Relaxed structures from a DFT study of the reaction Ge2H6(g) → GeH3* + GeH3* (dissociative adsorption; the two halves go to facing atoms of two dimer rows) at whichever two nearby dimer atoms give the lowest path (bare Ge and bare Ge) on clean Si(001)-2×1, with its top two layers of Ge

They can include metastable forms and reference structures, such as a clean host or a free molecule. Learned potentials proposed many of the starting structures, and made any amorphous part.

A slab (Ge32H32Si80), relaxed in r2SCAN+rVV10 with the first 64 atoms held:
144
Lattice="15.3748 0 0 0 15.3748 0 0 0 27.5" pbc="T T F"
H 1.922 0.789 6
H 5.766 0.789 6
H 9.609 0.789 6
H 13.453 0.789 6
H 1.922 3.055 6
H 5.766 3.055 6
H 9.609 3.055 6
H 13.453 3.055 6
H 1.922 4.633 6
H 5.766 4.633 6
H 9.609 4.633 6
H 13.453 4.633 6
H 1.922 6.899 6
H 5.766 6.899 6
H 9.609 6.899 6
H 13.453 6.899 6
H 1.922 8.476 6
H 5.766 8.476 6
H 9.609 8.476 6
H 13.453 8.476 6
H 1.922 10.742 6
H 5.766 10.742 6
H 9.609 10.742 6
H 13.453 10.742 6
H 1.922 12.32 6
H 5.766 12.32 6
H 9.609 12.32 6
H 13.453 12.32 6
H 1.922 14.586 6
H 5.766 14.586 6
H 9.609 14.586 6
H 13.453 14.586 6
Si 1.922 1.922 6.968
Si 5.766 1.922 6.968
Si 9.609 1.922 6.968
Si 13.453 1.922 6.968
Si 1.922 5.766 6.968
Si 5.766 5.766 6.968
Si 9.609 5.766 6.968
Si 13.453 5.766 6.968
Si 1.922 9.609 6.968
Si 5.766 9.609 6.968
Si 9.609 9.609 6.968
Si 13.453 9.609 6.968
Si 1.922 13.453 6.968
Si 5.766 13.453 6.968
Si 9.609 13.453 6.968
Si 13.453 13.453 6.968
Si 0 1.922 8.327
Si 3.844 1.922 8.327
Si 7.687 1.922 8.327
Si 11.531 1.922 8.327
Si 0 5.766 8.327
Si 3.844 5.766 8.327
Si 7.687 5.766 8.327
Si 11.531 5.766 8.327
Si 0 9.609 8.327
Si 3.844 9.609 8.327
Si 7.687 9.609 8.327
Si 11.531 9.609 8.327
Si 0 13.453 8.327
Si 3.844 13.453 8.327
Si 7.687 13.453 8.327
Si 11.531 13.453 8.327
Si 3.883 0 9.687
Si 7.675 0 9.681
Si 11.571 0 9.687
Si 15.362 0 9.681
Si 3.856 3.844 9.681
Si 7.648 3.844 9.687
Si 11.544 3.843 9.681
Si 15.335 3.844 9.687
Si 3.883 7.687 9.687
Si 7.675 7.687 9.681
Si 11.571 7.687 9.687
Si 15.362 7.687 9.681
Si 3.856 11.531 9.681
Si 7.648 11.531 9.687
Si 11.544 11.531 9.681
Si 15.335 11.531 9.687
Si 1.935 0 10.977
Si 9.622 -0.001 10.978
Si 1.909 3.844 10.977
Si 9.596 3.841 10.978
Si 1.935 7.688 10.978
Si 9.622 7.686 10.977
Si 1.909 11.532 10.978
Si 9.597 11.529 10.977
Si 5.788 0 11.108
Si 13.475 0 11.107
Si 5.744 3.844 11.107
Si 13.431 3.844 11.108
Si 5.787 7.688 11.107
Si 13.475 7.687 11.108
Si 5.744 11.532 11.108
Si 13.431 11.531 11.108
Si 1.922 1.922 12.307
Si 9.609 1.92 12.31
Si 1.922 5.766 12.308
Si 9.61 5.764 12.307
Si 1.922 9.61 12.308
Si 9.609 9.608 12.308
Si 1.923 13.454 12.309
Si 9.61 13.451 12.307
Si 5.766 1.922 12.49
Si 13.453 1.921 12.49
Si 5.766 5.766 12.491
Si 13.453 5.766 12.491
Si 5.766 9.61 12.49
Si 13.453 9.609 12.491
Si 5.766 13.454 12.491
Si 13.453 13.453 12.491
Ge 3.792 1.788 13.841
Ge 11.481 1.788 13.843
Ge 0.052 2.055 13.841
Ge 7.737 2.059 13.844
Ge 0.051 5.627 13.842
Ge 7.74 5.631 13.841
Ge 3.792 5.903 13.842
Ge 11.48 5.903 13.842
Ge 3.793 9.476 13.842
Ge 11.48 9.476 13.842
Ge 0.052 9.742 13.842
Ge 7.739 9.747 13.842
Ge 0.052 13.314 13.843
Ge 7.741 13.319 13.84
Ge 3.793 13.59 13.843
Ge 11.48 13.59 13.842
Ge 8.658 0.003 14.678
Ge 2.873 3.846 14.677
Ge 10.563 3.846 14.679
Ge 0.97 7.685 14.678
Ge 8.658 7.69 14.677
Ge 2.876 11.533 14.68
Ge 10.562 11.534 14.679
Ge 0.971 15.372 14.678
Ge 3.338 0.002 15.531
Ge 11.025 0.001 15.531
Ge 0.506 3.841 15.531
Ge 8.195 3.847 15.531
Ge 3.338 7.689 15.531
Ge 11.026 7.69 15.531
Ge 0.507 11.528 15.532
Ge 8.194 11.534 15.531

A slab (Ge34H38Si80), relaxed in r2SCAN+rVV10 with the first 64 atoms held:
152
Lattice="15.3748 0 0 0 15.3748 0 0 0 27.5" pbc="T T F"
H 1.922 0.789 6
H 5.766 0.789 6
H 9.609 0.789 6
H 13.453 0.789 6
H 1.922 3.055 6
H 5.766 3.055 6
H 9.609 3.055 6
H 13.453 3.055 6
H 1.922 4.633 6
H 5.766 4.633 6
H 9.609 4.633 6
H 13.453 4.633 6
H 1.922 6.899 6
H 5.766 6.899 6
H 9.609 6.899 6
H 13.453 6.899 6
H 1.922 8.476 6
H 5.766 8.476 6
H 9.609 8.476 6
H 13.453 8.476 6
H 1.922 10.742 6
H 5.766 10.742 6
H 9.609 10.742 6
H 13.453 10.742 6
H 1.922 12.32 6
H 5.766 12.32 6
H 9.609 12.32 6
H 13.453 12.32 6
H 1.922 14.586 6
H 5.766 14.586 6
H 9.609 14.586 6
H 13.453 14.586 6
Si 1.922 1.922 6.968
Si 5.766 1.922 6.968
Si 9.609 1.922 6.968
Si 13.453 1.922 6.968
Si 1.922 5.766 6.968
Si 5.766 5.766 6.968
Si 9.609 5.766 6.968
Si 13.453 5.766 6.968
Si 1.922 9.609 6.968
Si 5.766 9.609 6.968
Si 9.609 9.609 6.968
Si 13.453 9.609 6.968
Si 1.922 13.453 6.968
Si 5.766 13.453 6.968
Si 9.609 13.453 6.968
Si 13.453 13.453 6.968
Si 0 1.922 8.327
Si 3.844 1.922 8.327
Si 7.687 1.922 8.327
Si 11.531 1.922 8.327
Si 0 5.766 8.327
Si 3.844 5.766 8.327
Si 7.687 5.766 8.327
Si 11.531 5.766 8.327
Si 0 9.609 8.327
Si 3.844 9.609 8.327
Si 7.687 9.609 8.327
Si 11.531 9.609 8.327
Si 0 13.453 8.327
Si 3.844 13.453 8.327
Si 7.687 13.453 8.327
Si 11.531 13.453 8.327
Si 3.882 -0.001 9.689
Si 7.678 0 9.683
Si 11.574 -0.001 9.691
Si 15.366 -0.001 9.686
Si 3.854 3.844 9.682
Si 7.65 3.845 9.689
Si 11.54 3.845 9.686
Si 15.332 3.845 9.691
Si 3.876 7.686 9.685
Si 7.674 7.686 9.676
Si 11.57 7.685 9.687
Si 15.351 7.683 9.676
Si 3.856 11.533 9.677
Si 7.655 11.533 9.685
Si 11.555 11.535 9.676
Si 15.335 11.533 9.687
Si 9.625 0.003 10.982
Si 1.907 3.841 10.982
Si 9.594 3.852 10.99
Si 1.919 7.675 10.967
Si 9.62 7.686 10.972
Si 1.911 11.532 10.973
Si 9.612 11.543 10.967
Si 1.937 15.366 10.99
Si 5.789 0.001 11.107
Si 5.743 3.843 11.107
Si 13.427 3.847 11.117
Si 5.785 7.681 11.097
Si 13.471 7.687 11.114
Si 5.746 11.538 11.096
Si 13.435 11.531 11.114
Si 13.479 15.371 11.117
Si 1.922 1.919 12.313
Si 9.61 1.925 12.314
Si 1.913 5.764 12.313
Si 9.595 5.778 12.323
Si 1.903 9.599 12.279
Si 9.626 9.619 12.278
Si 1.937 13.441 12.323
Si 9.62 13.454 12.313
Si 5.766 1.922 12.492
Si 13.453 1.922 12.498
Si 5.761 5.765 12.489
Si 13.438 5.771 12.507
Si 5.765 9.61 12.459
Si 13.453 9.609 12.499
Si 13.469 13.448 12.507
Si 5.77 13.454 12.489
Ge 3.795 1.785 13.846
Ge 7.737 2.06 13.847
Ge 3.79 5.893 13.842
Ge 3.775 9.457 13.764
Ge 11.469 9.469 13.845
Ge 0.06 9.749 13.846
Ge 7.755 9.763 13.765
Ge 7.743 13.326 13.842
Ge 11.478 1.797 13.851
Ge 0.054 2.047 13.851
Ge 0.044 5.626 13.854
Ge 7.725 5.642 13.851
Ge 11.459 5.922 13.863
Ge 0.073 13.296 13.863
Ge 3.806 13.576 13.852
Ge 11.489 13.593 13.854
Ge 8.659 0.007 14.687
Ge 2.874 3.838 14.689
Ge 10.55 3.854 14.683
Ge 0.972 7.686 14.676
Ge 8.574 7.719 14.738
Ge 2.956 11.5 14.741
Ge 10.563 11.533 14.677
Ge 0.984 15.365 14.682
Ge 11.025 0.008 15.539
Ge 0.506 3.836 15.539
Ge 8.182 3.851 15.532
Ge 3.351 7.713 15.489
Ge 8.184 11.506 15.489
Ge 3.351 15.369 15.532
Ge 10.988 7.708 15.563
Ge 0.541 11.513 15.563
H 7.081 8.318 16.313
H 4.438 10.895 16.311
Ge 6.541 8.685 17.727
Ge 4.983 10.534 17.724
H 5.874 7.431 18.278
H 5.65 11.793 18.267
H 7.754 9.042 18.58
H 3.771 10.179 18.581

A slab (Ge34H38Si80), relaxed in r2SCAN+rVV10 with the first 64 atoms held:
152
Lattice="15.3748 0 0 0 15.3748 0 0 0 27.5" pbc="T T F"
H 1.922 0.789 6
H 5.766 0.789 6
H 9.609 0.789 6
H 13.453 0.789 6
H 1.922 3.055 6
H 5.766 3.055 6
H 9.609 3.055 6
H 13.453 3.055 6
H 1.922 4.633 6
H 5.766 4.633 6
H 9.609 4.633 6
H 13.453 4.633 6
H 1.922 6.899 6
H 5.766 6.899 6
H 9.609 6.899 6
H 13.453 6.899 6
H 1.922 8.476 6
H 5.766 8.476 6
H 9.609 8.476 6
H 13.453 8.476 6
H 1.922 10.742 6
H 5.766 10.742 6
H 9.609 10.742 6
H 13.453 10.742 6
H 1.922 12.32 6
H 5.766 12.32 6
H 9.609 12.32 6
H 13.453 12.32 6
H 1.922 14.586 6
H 5.766 14.586 6
H 9.609 14.586 6
H 13.453 14.586 6
Si 1.922 1.922 6.968
Si 5.766 1.922 6.968
Si 9.609 1.922 6.968
Si 13.453 1.922 6.968
Si 1.922 5.766 6.968
Si 5.766 5.766 6.968
Si 9.609 5.766 6.968
Si 13.453 5.766 6.968
Si 1.922 9.609 6.968
Si 5.766 9.609 6.968
Si 9.609 9.609 6.968
Si 13.453 9.609 6.968
Si 1.922 13.453 6.968
Si 5.766 13.453 6.968
Si 9.609 13.453 6.968
Si 13.453 13.453 6.968
Si 0 1.922 8.327
Si 3.844 1.922 8.327
Si 7.687 1.922 8.327
Si 11.531 1.922 8.327
Si 0 5.766 8.327
Si 3.844 5.766 8.327
Si 7.687 5.766 8.327
Si 11.531 5.766 8.327
Si 0 9.609 8.327
Si 3.844 9.609 8.327
Si 7.687 9.609 8.327
Si 11.531 9.609 8.327
Si 0 13.453 8.327
Si 3.844 13.453 8.327
Si 7.687 13.453 8.327
Si 11.531 13.453 8.327
Si 3.881 0 9.688
Si 7.673 0 9.681
Si 11.571 0.001 9.685
Si 15.362 0.003 9.677
Si 3.855 3.844 9.682
Si 7.647 3.844 9.688
Si 11.544 3.843 9.682
Si 15.336 3.844 9.689
Si 3.881 7.688 9.689
Si 7.672 7.688 9.683
Si 11.571 7.687 9.686
Si 15.363 7.686 9.679
Si 3.857 11.531 9.68
Si 7.649 11.531 9.688
Si 11.546 11.53 9.679
Si 15.337 11.531 9.686
Si 1.929 0.003 10.977
Si 9.622 0 10.975
Si 1.91 3.845 10.982
Si 9.596 3.841 10.98
Si 1.931 7.69 10.98
Si 9.622 7.686 10.976
Si 1.911 11.531 10.976
Si 9.6 11.528 10.975
Si 13.476 0.004 11.103
Si 5.742 3.843 11.11
Si 13.431 3.844 11.109
Si 5.785 7.69 11.112
Si 13.477 7.685 11.104
Si 5.744 11.53 11.108
Si 13.433 11.531 11.105
Si 5.786 15.373 11.109
Si 1.921 1.922 12.312
Si 9.608 1.918 12.31
Si 1.922 5.768 12.311
Si 9.61 5.765 12.308
Si 1.93 9.61 12.307
Si 9.613 9.607 12.308
Si 1.925 13.457 12.298
Si 9.618 13.451 12.3
Si 5.763 1.92 12.493
Si 13.454 1.922 12.491
Si 5.763 5.766 12.494
Si 13.457 5.766 12.492
Si 5.761 9.611 12.499
Si 13.466 9.606 12.483
Si 5.763 13.45 12.493
Si 13.465 13.457 12.482
Ge 3.792 1.789 13.85
Ge 11.479 1.788 13.843
Ge 0.051 2.056 13.847
Ge 7.736 2.051 13.844
Ge 0.054 5.633 13.848
Ge 7.739 5.626 13.842
Ge 3.792 5.904 13.849
Ge 11.482 5.903 13.841
Ge 3.778 9.484 13.838
Ge 11.493 9.466 13.832
Ge 7.742 9.736 13.841
Ge 0.06 9.755 13.838
Ge 0.058 13.306 13.834
Ge 7.749 13.312 13.825
Ge 3.775 13.586 13.821
Ge 11.492 13.602 13.832
Ge 2.872 3.846 14.685
Ge 10.561 3.846 14.678
Ge 0.972 7.695 14.675
Ge 8.66 7.681 14.68
Ge 10.599 11.534 14.655
Ge 0.965 15.368 14.67
Ge 8.651 15.367 14.683
Ge 2.925 11.539 14.793
Ge 11.024 -0.001 15.532
Ge 0.504 3.844 15.534
Ge 8.193 3.84 15.53
Ge 3.337 7.699 15.527
Ge 11.029 7.69 15.53
Ge 0.485 11.533 15.543
Ge 8.242 11.532 15.499
Ge 3.329 15.361 15.515
H 3.605 11.759 16.544
H 6.392 14.13 16.59
H 5.594 10.317 16.825
Ge 4.814 11.421 17.521
Ge 6.001 13.478 17.909
H 7.245 13.149 18.725
H 5.089 14.406 18.701
H 4.102 10.872 18.754

A slab (Ge34H40Si80), relaxed in r2SCAN+rVV10 with the first 64 atoms held:
154
Lattice="15.3748 0 0 0 15.3748 0 0 0 27.5" pbc="T T F"
H 1.922 0.789 6
H 5.766 0.789 6
H 9.609 0.789 6
H 13.453 0.789 6
H 1.922 3.055 6
H 5.766 3.055 6
H 9.609 3.055 6
H 13.453 3.055 6
H 1.922 4.633 6
H 5.766 4.633 6
H 9.609 4.633 6
H 13.453 4.633 6
H 1.922 6.899 6
H 5.766 6.899 6
H 9.609 6.899 6
H 13.453 6.899 6
H 1.922 8.476 6
H 5.766 8.476 6
H 9.609 8.476 6
H 13.453 8.476 6
H 1.922 10.742 6
H 5.766 10.742 6
H 9.609 10.742 6
H 13.453 10.742 6
H 1.922 12.32 6
H 5.766 12.32 6
H 9.609 12.32 6
H 13.453 12.32 6
H 1.922 14.586 6
H 5.766 14.586 6
H 9.609 14.586 6
H 13.453 14.586 6
Si 1.922 1.922 6.968
Si 5.766 1.922 6.968
Si 9.609 1.922 6.968
Si 13.453 1.922 6.968
Si 1.922 5.766 6.968
Si 5.766 5.766 6.968
Si 9.609 5.766 6.968
Si 13.453 5.766 6.968
Si 1.922 9.609 6.968
Si 5.766 9.609 6.968
Si 9.609 9.609 6.968
Si 13.453 9.609 6.968
Si 1.922 13.453 6.968
Si 5.766 13.453 6.968
Si 9.609 13.453 6.968
Si 13.453 13.453 6.968
Si 0 1.922 8.327
Si 3.844 1.922 8.327
Si 7.687 1.922 8.327
Si 11.531 1.922 8.327
Si 0 5.766 8.327
Si 3.844 5.766 8.327
Si 7.687 5.766 8.327
Si 11.531 5.766 8.327
Si 0 9.609 8.327
Si 3.844 9.609 8.327
Si 7.687 9.609 8.327
Si 11.531 9.609 8.327
Si 0 13.453 8.327
Si 3.844 13.453 8.327
Si 7.687 13.453 8.327
Si 11.531 13.453 8.327
Si 3.881 0 9.691
Si 7.673 0 9.688
Si 11.566 -0.001 9.689
Si 15.362 0 9.687
Si 3.865 3.842 9.68
Si 7.652 3.842 9.687
Si 11.55 3.84 9.674
Si 15.347 3.842 9.685
Si 3.88 7.688 9.689
Si 7.665 7.687 9.683
Si 11.564 7.688 9.685
Si 15.356 7.686 9.681
Si 3.863 11.532 9.681
Si 7.649 11.534 9.687
Si 11.541 11.532 9.678
Si 15.337 11.536 9.68
Si 1.935 0.001 10.989
Si 1.923 3.847 10.976
Si 9.606 3.837 10.969
Si 1.93 7.686 10.975
Si 9.614 7.688 10.973
Si 1.911 11.539 10.965
Si 9.596 11.527 10.979
Si 9.621 15.372 10.989
Si 5.782 0 11.119
Si 13.469 0 11.111
Si 5.749 3.848 11.114
Si 13.439 3.838 11.095
Si 5.777 7.689 11.121
Si 13.464 7.687 11.106
Si 5.749 11.528 11.115
Si 13.432 11.536 11.095
Si 1.916 1.93 12.313
Si 9.606 1.925 12.314
Si 1.903 5.763 12.301
Si 9.586 5.757 12.279
Si 1.872 9.621 12.274
Si 9.562 9.608 12.3
Si 1.915 13.448 12.315
Si 9.603 13.444 12.317
Si 5.76 1.927 12.501
Si 13.448 1.924 12.49
Si 5.796 5.765 12.511
Si 13.484 5.752 12.476
Si 5.79 9.612 12.511
Si 13.473 9.621 12.475
Si 5.759 13.449 12.503
Si 13.446 13.45 12.491
Ge 0.043 2.054 13.844
Ge 0.078 5.66 13.83
Ge 7.79 5.667 13.839
Ge 3.79 5.809 13.824
Ge 11.481 5.79 13.769
Ge 3.756 9.586 13.767
Ge 11.471 9.588 13.77
Ge 0.066 9.712 13.827
Ge 0.04 13.314 13.847
Ge 3.782 1.796 13.854
Ge 11.478 1.784 13.85
Ge 7.736 2.052 13.851
Ge 7.766 9.694 13.879
Ge 7.734 13.311 13.856
Ge 3.783 13.595 13.859
Ge 11.476 13.593 13.853
Ge 2.803 3.811 14.729
Ge 10.513 3.804 14.715
Ge 2.798 11.578 14.717
Ge 10.508 11.574 14.721
Ge 0.959 15.371 14.679
Ge 8.658 15.37 14.683
Ge 0.577 7.687 15.041
Ge 3.052 7.713 15.138
Ge 8.313 7.667 15.114
Ge 10.79 7.688 15.092
Ge 3.326 0.009 15.535
Ge 11.027 0.002 15.535
Ge 0.426 3.861 15.53
Ge 8.144 3.857 15.53
Ge 0.423 11.509 15.529
Ge 8.142 11.517 15.55
H 0.054 7.691 16.489
H 11.432 7.687 16.488
Ge 3.783 8.095 17.407
H 5.09 8.882 17.416
Ge 7.809 7.401 17.469
H 6.552 6.562 17.674
H 2.698 8.959 18.048
H 8.985 6.664 18.109
H 3.942 6.809 18.209
H 7.639 8.746 18.168

A slab (Ge34H38Si80), relaxed in r2SCAN+rVV10 with the first 64 atoms held:
152
Lattice="15.3748 0 0 0 15.3748 0 0 0 27.5" pbc="T T F"
H 1.922 0.789 6
H 5.766 0.789 6
H 9.609 0.789 6
H 13.453 0.789 6
H 1.922 3.055 6
H 5.766 3.055 6
H 9.609 3.055 6
H 13.453 3.055 6
H 1.922 4.633 6
H 5.766 4.633 6
H 9.609 4.633 6
H 13.453 4.633 6
H 1.922 6.899 6
H 5.766 6.899 6
H 9.609 6.899 6
H 13.453 6.899 6
H 1.922 8.476 6
H 5.766 8.476 6
H 9.609 8.476 6
H 13.453 8.476 6
H 1.922 10.742 6
H 5.766 10.742 6
H 9.609 10.742 6
H 13.453 10.742 6
H 1.922 12.32 6
H 5.766 12.32 6
H 9.609 12.32 6
H 13.453 12.32 6
H 1.922 14.586 6
H 5.766 14.586 6
H 9.609 14.586 6
H 13.453 14.586 6
Si 1.922 1.922 6.968
Si 5.766 1.922 6.968
Si 9.609 1.922 6.968
Si 13.453 1.922 6.968
Si 1.922 5.766 6.968
Si 5.766 5.766 6.968
Si 9.609 5.766 6.968
Si 13.453 5.766 6.968
Si 1.922 9.609 6.968
Si 5.766 9.609 6.968
Si 9.609 9.609 6.968
Si 13.453 9.609 6.968
Si 1.922 13.453 6.968
Si 5.766 13.453 6.968
Si 9.609 13.453 6.968
Si 13.453 13.453 6.968
Si 0 1.922 8.327
Si 3.844 1.922 8.327
Si 7.687 1.922 8.327
Si 11.531 1.922 8.327
Si 0 5.766 8.327
Si 3.844 5.766 8.327
Si 7.687 5.766 8.327
Si 11.531 5.766 8.327
Si 0 9.609 8.327
Si 3.844 9.609 8.327
Si 7.687 9.609 8.327
Si 11.531 9.609 8.327
Si 0 13.453 8.327
Si 3.844 13.453 8.327
Si 7.687 13.453 8.327
Si 11.531 13.453 8.327
Si 3.881 0 9.689
Si 7.673 0 9.686
Si 11.567 -0.001 9.689
Si 15.361 0 9.685
Si 3.863 3.843 9.679
Si 7.653 3.843 9.686
Si 11.548 3.841 9.675
Si 15.348 3.843 9.686
Si 3.879 7.688 9.691
Si 7.668 7.687 9.685
Si 11.564 7.688 9.688
Si 15.357 7.686 9.681
Si 3.862 11.532 9.679
Si 7.652 11.533 9.686
Si 11.539 11.532 9.68
Si 15.338 11.536 9.68
Si 1.935 0.002 10.984
Si 1.922 3.849 10.981
Si 9.606 3.839 10.973
Si 1.928 7.686 10.98
Si 9.616 7.687 10.981
Si 1.911 11.539 10.967
Si 9.596 11.522 10.985
Si 9.621 15.37 10.986
Si 5.782 0 11.114
Si 13.469 0 11.11
Si 5.748 3.845 11.108
Si 13.438 3.834 11.094
Si 5.779 7.688 11.119
Si 13.466 7.688 11.107
Si 5.749 11.531 11.108
Si 13.432 11.541 11.094
Si 1.919 1.927 12.31
Si 9.607 1.923 12.311
Si 1.912 5.768 12.313
Si 9.581 5.759 12.292
Si 1.878 9.619 12.282
Si 9.554 9.601 12.315
Si 9.604 13.445 12.316
Si 1.917 13.451 12.312
Si 5.762 1.926 12.495
Si 13.448 1.923 12.491
Si 5.795 5.76 12.502
Si 13.484 5.75 12.473
Si 5.79 9.617 12.501
Si 13.474 9.625 12.471
Si 5.761 13.45 12.497
Si 13.446 13.452 12.493
Ge 3.786 1.791 13.848
Ge 11.476 1.786 13.847
Ge 0.047 2.05 13.841
Ge 7.736 2.053 13.845
Ge 0.071 5.646 13.832
Ge 7.777 5.656 13.84
Ge 3.803 5.807 13.831
Ge 11.493 5.798 13.779
Ge 3.767 9.587 13.767
Ge 11.482 9.592 13.776
Ge 0.059 9.726 13.83
Ge 0.044 13.318 13.844
Ge 7.75 9.701 13.884
Ge 7.733 13.31 13.852
Ge 3.788 13.598 13.853
Ge 11.476 13.6 13.853
Ge 2.813 3.806 14.723
Ge 10.514 3.81 14.706
Ge 2.809 11.579 14.709
Ge 10.507 11.578 14.712
Ge 0.967 15.371 14.678
Ge 8.656 15.369 14.679
Ge 0.569 7.687 15.042
Ge 3.055 7.714 15.137
Ge 8.274 7.664 15.111
Ge 10.775 7.695 15.1
Ge 3.332 0.007 15.535
Ge 11.023 0.007 15.535
Ge 0.44 3.849 15.53
Ge 8.145 3.85 15.53
Ge 0.44 11.519 15.53
Ge 8.142 11.522 15.551
Ge 3.817 8.137 17.388
H 5.145 8.889 17.354
Ge 7.813 7.383 17.475
H 6.555 6.551 17.702
H 2.764 9.053 18.011
H 8.998 6.633 18.08
H 3.953 6.876 18.232
H 7.669 8.725 18.185

A slab (Ge34H38Si80), relaxed in r2SCAN+rVV10 with the first 64 atoms held:
152
Lattice="15.3748 0 0 0 15.3748 0 0 0 27.5" pbc="T T F"
H 1.922 0.789 6
H 5.766 0.789 6
H 9.609 0.789 6
H 13.453 0.789 6
H 1.922 3.055 6
H 5.766 3.055 6
H 9.609 3.055 6
H 13.453 3.055 6
H 1.922 4.633 6
H 5.766 4.633 6
H 9.609 4.633 6
H 13.453 4.633 6
H 1.922 6.899 6
H 5.766 6.899 6
H 9.609 6.899 6
H 13.453 6.899 6
H 1.922 8.476 6
H 5.766 8.476 6
H 9.609 8.476 6
H 13.453 8.476 6
H 1.922 10.742 6
H 5.766 10.742 6
H 9.609 10.742 6
H 13.453 10.742 6
H 1.922 12.32 6
H 5.766 12.32 6
H 9.609 12.32 6
H 13.453 12.32 6
H 1.922 14.586 6
H 5.766 14.586 6
H 9.609 14.586 6
H 13.453 14.586 6
Si 1.922 1.922 6.968
Si 5.766 1.922 6.968
Si 9.609 1.922 6.968
Si 13.453 1.922 6.968
Si 1.922 5.766 6.968
Si 5.766 5.766 6.968
Si 9.609 5.766 6.968
Si 13.453 5.766 6.968
Si 1.922 9.609 6.968
Si 5.766 9.609 6.968
Si 9.609 9.609 6.968
Si 13.453 9.609 6.968
Si 1.922 13.453 6.968
Si 5.766 13.453 6.968
Si 9.609 13.453 6.968
Si 13.453 13.453 6.968
Si 0 1.922 8.327
Si 3.844 1.922 8.327
Si 7.687 1.922 8.327
Si 11.531 1.922 8.327
Si 0 5.766 8.327
Si 3.844 5.766 8.327
Si 7.687 5.766 8.327
Si 11.531 5.766 8.327
Si 0 9.609 8.327
Si 3.844 9.609 8.327
Si 7.687 9.609 8.327
Si 11.531 9.609 8.327
Si 0 13.453 8.327
Si 3.844 13.453 8.327
Si 7.687 13.453 8.327
Si 11.531 13.453 8.327
Si 3.884 -0.001 9.691
Si 7.673 0.001 9.677
Si 11.566 -0.001 9.69
Si 15.357 -0.001 9.687
Si 3.861 3.845 9.687
Si 7.653 3.844 9.69
Si 11.545 3.843 9.677
Si 15.335 3.845 9.691
Si 3.88 7.688 9.692
Si 7.662 7.686 9.67
Si 11.566 7.687 9.683
Si 15.358 7.689 9.686
Si 3.86 11.529 9.686
Si 7.653 11.531 9.683
Si 11.557 11.533 9.671
Si 15.338 11.53 9.692
Si 1.933 -0.002 10.981
Si 1.911 3.846 10.981
Si 9.606 3.855 10.977
Si 1.931 7.691 10.984
Si 9.605 7.693 10.95
Si 1.912 11.528 10.984
Si 9.613 11.525 10.95
Si 9.613 15.363 10.977
Si 13.424 3.848 11.113
Si 5.754 3.853 11.119
Si 5.786 7.69 11.113
Si 13.465 7.696 11.11
Si 5.753 11.523 11.11
Si 13.432 11.528 11.113
Si 5.795 15.37 11.113
Si 13.465 15.366 11.119
Si 1.922 1.922 12.308
Si 9.61 1.921 12.289
Si 1.913 5.767 12.312
Si 9.578 5.783 12.284
Si 1.922 9.609 12.325
Si 9.609 9.609 12.259
Si 9.64 13.434 12.284
Si 1.93 13.452 12.312
Si 5.766 1.922 12.501
Si 13.453 1.922 12.5
Si 5.773 5.774 12.521
Si 13.43 5.775 12.502
Si 5.793 9.608 12.519
Si 13.426 9.61 12.519
Si 5.789 13.443 12.502
Si 13.446 13.444 12.521
Ge 3.789 1.789 13.849
Ge 11.462 1.784 13.839
Ge 0.055 2.055 13.849
Ge 7.757 2.059 13.839
Ge 0.038 5.632 13.842
Ge 7.777 5.764 13.838
Ge 3.784 5.907 13.85
Ge 11.429 5.988 13.814
Ge 11.403 9.528 13.801
Ge 7.815 9.691 13.801
Ge 7.789 13.23 13.815
Ge 11.441 13.454 13.838
Ge 3.806 13.586 13.841
Ge 3.805 9.466 13.852
Ge 0.039 9.752 13.852
Ge 0.06 13.311 13.85
Ge 2.866 3.849 14.685
Ge 10.46 3.88 14.684
Ge 0.955 7.692 14.681
Ge 2.889 11.526 14.681
Ge 8.758 15.339 14.684
Ge 0.977 15.37 14.685
Ge 8.481 7.726 15.204
Ge 10.738 11.493 15.205
Ge 0.498 3.848 15.537
Ge 3.316 7.687 15.545
Ge 0.528 11.531 15.545
Ge 3.345 15.37 15.537
Ge 8.148 3.891 15.559
Ge 10.977 7.74 15.609
Ge 8.242 11.478 15.611
Ge 11.071 15.327 15.558
H 6.045 8.852 17.095
H 13.171 10.346 17.08
Ge 7.154 7.812 17.241
Ge 12.074 11.399 17.235
H 6.512 6.452 17.513
H 12.734 12.751 17.506
H 8.024 8.189 18.437
H 11.209 11.028 18.438
